Relaxed structures from a DFT study of CF3C(O)CCO adsorbed on Cu(111)

They can include metastable forms and reference structures, such as a clean host or a free molecule. Learned potentials proposed many of the starting structures, and made any amorphous part.

A slab (C4Cu64F3O2), relaxed in rev-vdW-DF2 with the first 32 atoms held:
73
Lattice="10.2041 0 0 -5.102 8.837 0 0 0 25" pbc="T T F"
Cu 1.276 0.736 6
Cu 3.826 0.736 6
Cu 6.378 0.736 6
Cu 8.929 0.736 6
Cu 0 2.946 6
Cu 2.551 2.946 6
Cu 5.102 2.946 6
Cu 7.653 2.946 6
Cu -1.276 5.155 6
Cu 1.275 5.155 6
Cu 3.826 5.155 6
Cu 6.378 5.155 6
Cu -2.551 7.364 6
Cu 0 7.364 6
Cu 2.551 7.364 6
Cu 5.102 7.364 6
Cu 0 0 8.083
Cu 2.551 0 8.083
Cu 5.102 0 8.083
Cu 7.653 0 8.083
Cu -1.276 2.209 8.083
Cu 1.275 2.209 8.083
Cu 3.826 2.209 8.083
Cu 6.378 2.209 8.083
Cu -2.551 4.418 8.083
Cu 0 4.418 8.083
Cu 2.551 4.418 8.083
Cu 5.102 4.418 8.083
Cu -3.827 6.628 8.083
Cu -1.276 6.628 8.083
Cu 1.276 6.628 8.083
Cu 3.826 6.628 8.083
Cu 5.071 1.485 10.144
Cu -1.314 3.704 10.129
Cu 1.256 3.702 10.132
Cu 3.801 3.69 10.132
Cu 6.343 3.689 10.133
Cu -2.585 5.915 10.138
Cu -0.028 5.916 10.145
Cu 2.527 5.914 10.14
Cu -1.305 8.122 10.142
Cu 1.248 8.123 10.141
Cu -0.031 1.487 10.154
Cu 2.491 1.477 10.184
Cu 7.652 1.475 10.181
Cu 5.07 5.917 10.15
Cu -3.876 8.13 10.193
Cu 3.813 8.13 10.193
Cu -0.036 3.047 12.127
Cu 3.786 0.758 12.212
Cu 6.345 0.76 12.21
Cu 2.517 2.98 12.193
Cu 5.065 2.954 12.203
Cu 7.613 2.978 12.194
Cu 3.769 5.136 12.177
Cu 6.362 5.135 12.175
Cu -1.314 5.196 12.203
Cu 1.241 5.197 12.204
Cu 5.066 7.295 12.24
Cu -2.564 7.386 12.184
Cu -0.036 7.398 12.211
Cu 2.49 7.385 12.184
Cu 1.215 0.797 12.326
Cu 8.914 0.79 12.328
C -0.038 0.786 14.095
O 5.062 7.261 14.279
C -0.042 1.947 14.762
C 5.061 8.389 14.814
O -0.045 2.983 15.291
C 5.056 8.416 16.362
F 1.04 0.25 16.824
F 9.054 0.228 16.814
F 5.066 7.187 16.884

A slab (C4Cu64F3O2), relaxed in rev-vdW-DF2 with the first 32 atoms held:
73
Lattice="10.2041 0 0 -5.102 8.837 0 0 0 25" pbc="T T F"
Cu 1.276 0.736 6
Cu 3.826 0.736 6
Cu 6.378 0.736 6
Cu 8.929 0.736 6
Cu 0 2.946 6
Cu 2.551 2.946 6
Cu 5.102 2.946 6
Cu 7.653 2.946 6
Cu -1.276 5.155 6
Cu 1.275 5.155 6
Cu 3.826 5.155 6
Cu 6.378 5.155 6
Cu -2.551 7.364 6
Cu 0 7.364 6
Cu 2.551 7.364 6
Cu 5.102 7.364 6
Cu 0 0 8.083
Cu 2.551 0 8.083
Cu 5.102 0 8.083
Cu 7.653 0 8.083
Cu -1.276 2.209 8.083
Cu 1.275 2.209 8.083
Cu 3.826 2.209 8.083
Cu 6.378 2.209 8.083
Cu -2.551 4.418 8.083
Cu 0 4.418 8.083
Cu 2.551 4.418 8.083
Cu 5.102 4.418 8.083
Cu -3.827 6.628 8.083
Cu -1.276 6.628 8.083
Cu 1.276 6.628 8.083
Cu 3.826 6.628 8.083
Cu -0.044 1.491 10.132
Cu 2.524 1.48 10.139
Cu 5.075 1.488 10.143
Cu 7.616 1.494 10.143
Cu 1.243 3.686 10.13
Cu 3.8 3.697 10.148
Cu 6.351 3.698 10.143
Cu 2.531 5.917 10.13
Cu 5.082 5.911 10.139
Cu 3.788 8.129 10.132
Cu -1.308 3.733 10.183
Cu -2.562 5.917 10.195
Cu -0.033 5.91 10.151
Cu -3.85 8.114 10.151
Cu -1.304 8.097 10.195
Cu 1.215 8.102 10.183
Cu 1.308 5.136 12.123
Cu 1.214 0.798 12.175
Cu 3.802 0.775 12.186
Cu 6.339 0.754 12.211
Cu 8.878 0.765 12.202
Cu -0.032 2.959 12.191
Cu 2.531 2.953 12.201
Cu 5.075 2.961 12.213
Cu 7.618 2.969 12.211
Cu 3.81 5.168 12.202
Cu 6.331 5.156 12.186
Cu -2.67 7.432 12.246
Cu 2.523 7.384 12.192
Cu 5.018 7.387 12.176
Cu -1.27 5.175 12.328
Cu -0.015 7.347 12.329
C -0.65 6.262 14.091
O -2.692 7.45 14.286
C 0.353 5.674 14.755
C -1.714 6.883 14.816
O 1.246 5.149 15.283
C -1.683 6.868 16.363
F -1.67 5.588 16.817
F -0.554 7.472 16.817
F -2.738 7.492 16.892

A slab (C4Cu64F3O2), relaxed in rev-vdW-DF2 with the first 32 atoms held:
73
Lattice="10.2041 0 0 -5.102 8.837 0 0 0 25" pbc="T T F"
Cu 1.276 0.736 6
Cu 3.826 0.736 6
Cu 6.378 0.736 6
Cu 8.929 0.736 6
Cu 0 2.946 6
Cu 2.551 2.946 6
Cu 5.102 2.946 6
Cu 7.653 2.946 6
Cu -1.276 5.155 6
Cu 1.275 5.155 6
Cu 3.826 5.155 6
Cu 6.378 5.155 6
Cu -2.551 7.364 6
Cu 0 7.364 6
Cu 2.551 7.364 6
Cu 5.102 7.364 6
Cu 0 0 8.083
Cu 2.551 0 8.083
Cu 5.102 0 8.083
Cu 7.653 0 8.083
Cu -1.276 2.209 8.083
Cu 1.275 2.209 8.083
Cu 3.826 2.209 8.083
Cu 6.378 2.209 8.083
Cu -2.551 4.418 8.083
Cu 0 4.418 8.083
Cu 2.551 4.418 8.083
Cu 5.102 4.418 8.083
Cu -3.827 6.628 8.083
Cu -1.276 6.628 8.083
Cu 1.276 6.628 8.083
Cu 3.826 6.628 8.083
Cu -0.033 1.494 10.142
Cu 2.52 1.491 10.145
Cu 5.073 1.492 10.146
Cu 1.241 3.702 10.14
Cu 3.796 3.702 10.14
Cu 2.517 5.909 10.141
Cu 5.074 5.908 10.14
Cu -3.858 8.116 10.143
Cu -1.308 8.115 10.144
Cu 1.251 8.116 10.131
Cu 3.795 8.119 10.139
Cu 7.623 1.507 10.168
Cu -1.323 3.712 10.201
Cu 6.363 3.693 10.169
Cu -2.563 5.898 10.17
Cu -0.05 5.897 10.171
Cu 6.326 0.733 12.186
Cu 8.908 0.732 12.189
Cu 1.243 0.755 12.207
Cu 3.784 0.76 12.208
Cu -0.003 2.952 12.18
Cu 2.518 2.966 12.206
Cu 5.036 2.961 12.19
Cu 1.263 5.176 12.191
Cu 3.789 5.178 12.203
Cu 6.318 5.194 12.178
Cu -2.593 7.408 12.191
Cu -0.023 7.411 12.171
Cu 2.518 7.382 12.2
Cu 5.064 7.385 12.203
Cu 7.598 2.932 12.281
Cu -1.295 5.198 12.345
O 7.589 2.958 14.284
C -1.43 5.008 14.347
C -2.074 3.902 14.923
C -0.858 6.004 15.013
O -0.319 6.936 15.458
C 8.015 3.733 16.454
F 8.6 2.58 16.839
F 6.716 3.69 16.819
F -1.602 4.742 17.14

A slab (C4Cu64F3O2), relaxed in rev-vdW-DF2 with the first 32 atoms held:
73
Lattice="10.2041 0 0 -5.102 8.837 0 0 0 25" pbc="T T F"
Cu 1.276 0.736 6
Cu 3.826 0.736 6
Cu 6.378 0.736 6
Cu 8.929 0.736 6
Cu 0 2.946 6
Cu 2.551 2.946 6
Cu 5.102 2.946 6
Cu 7.653 2.946 6
Cu -1.276 5.155 6
Cu 1.275 5.155 6
Cu 3.826 5.155 6
Cu 6.378 5.155 6
Cu -2.551 7.364 6
Cu 0 7.364 6
Cu 2.551 7.364 6
Cu 5.102 7.364 6
Cu 0 0 8.083
Cu 2.551 0 8.083
Cu 5.102 0 8.083
Cu 7.653 0 8.083
Cu -1.276 2.209 8.083
Cu 1.275 2.209 8.083
Cu 3.826 2.209 8.083
Cu 6.378 2.209 8.083
Cu -2.551 4.418 8.083
Cu 0 4.418 8.083
Cu 2.551 4.418 8.083
Cu 5.102 4.418 8.083
Cu -3.827 6.628 8.083
Cu -1.276 6.628 8.083
Cu 1.276 6.628 8.083
Cu 3.826 6.628 8.083
Cu -0.034 1.486 10.141
Cu 2.519 1.482 10.14
Cu 5.083 1.49 10.132
Cu 7.628 1.493 10.144
Cu -1.309 3.697 10.142
Cu 1.24 3.694 10.145
Cu 3.799 3.689 10.132
Cu -0.038 5.909 10.138
Cu 2.512 5.913 10.129
Cu 1.252 8.127 10.133
Cu 6.344 3.732 10.184
Cu -2.601 5.919 10.194
Cu 5.075 5.91 10.154
Cu -3.859 8.098 10.193
Cu -1.314 8.115 10.15
Cu 3.824 8.1 10.181
Cu 3.72 5.135 12.127
Cu 1.227 0.778 12.184
Cu 3.814 0.796 12.177
Cu 6.351 0.764 12.203
Cu 8.892 0.752 12.21
Cu -0.047 2.96 12.211
Cu 2.497 2.954 12.204
Cu 5.056 2.957 12.192
Cu 7.614 2.969 12.212
Cu -1.301 5.155 12.184
Cu 1.221 5.168 12.203
Cu -2.509 7.429 12.241
Cu 0.009 7.387 12.175
Cu 2.503 7.382 12.194
Cu 6.296 5.177 12.327
Cu 5.048 7.348 12.327
C 5.681 6.26 14.094
O -2.489 7.462 14.28
C 4.68 5.671 14.762
C -3.465 6.895 14.814
O 3.789 5.143 15.291
C -3.499 6.9 16.362
F 6.718 5.627 16.834
F 5.563 7.487 16.804
F -2.459 7.554 16.884

A slab (C4Cu64F3O2), relaxed in rev-vdW-DF2 with the first 32 atoms held:
73
Lattice="10.2041 0 0 -5.102 8.837 0 0 0 25" pbc="T T F"
Cu 1.276 0.736 6
Cu 3.826 0.736 6
Cu 6.378 0.736 6
Cu 8.929 0.736 6
Cu 0 2.946 6
Cu 2.551 2.946 6
Cu 5.102 2.946 6
Cu 7.653 2.946 6
Cu -1.276 5.155 6
Cu 1.275 5.155 6
Cu 3.826 5.155 6
Cu 6.378 5.155 6
Cu -2.551 7.364 6
Cu 0 7.364 6
Cu 2.551 7.364 6
Cu 5.102 7.364 6
Cu 0 0 8.083
Cu 2.551 0 8.083
Cu 5.102 0 8.083
Cu 7.653 0 8.083
Cu -1.276 2.209 8.083
Cu 1.275 2.209 8.083
Cu 3.826 2.209 8.083
Cu 6.378 2.209 8.083
Cu -2.551 4.418 8.083
Cu 0 4.418 8.083
Cu 2.551 4.418 8.083
Cu 5.102 4.418 8.083
Cu -3.827 6.628 8.083
Cu -1.276 6.628 8.083
Cu 1.276 6.628 8.083
Cu 3.826 6.628 8.083
Cu -0.019 1.493 10.132
Cu 2.526 1.481 10.132
Cu 5.068 1.48 10.133
Cu 7.615 1.495 10.129
Cu -1.303 3.707 10.145
Cu 1.252 3.705 10.14
Cu 6.344 3.706 10.138
Cu -2.58 5.913 10.142
Cu -0.027 5.914 10.141
Cu -1.305 8.112 10.144
Cu 3.795 3.708 10.15
Cu 2.538 5.921 10.193
Cu 5.053 5.92 10.193
Cu -3.886 8.105 10.183
Cu 1.275 8.103 10.181
Cu 3.797 8.114 10.154
Cu 8.893 0.838 12.127
Cu 3.79 0.745 12.203
Cu 1.243 0.771 12.192
Cu 6.339 0.769 12.194
Cu 2.494 2.927 12.177
Cu 5.088 2.926 12.175
Cu -0.034 2.989 12.204
Cu 7.615 2.987 12.203
Cu 3.792 5.086 12.241
Cu -1.31 5.189 12.211
Cu 1.216 5.176 12.184
Cu 6.366 5.177 12.184
Cu -2.59 7.386 12.212
Cu -0.032 7.388 12.21
Cu 2.539 7.419 12.328
Cu 5.043 7.424 12.326
C 3.799 7.415 14.094
O 3.782 5.053 14.28
C 3.785 6.181 14.814
C 3.806 8.576 14.762
O 8.917 0.775 15.291
C 3.767 6.209 16.362
F 2.663 6.865 16.805
F 4.852 6.874 16.833
F 3.766 4.98 16.885
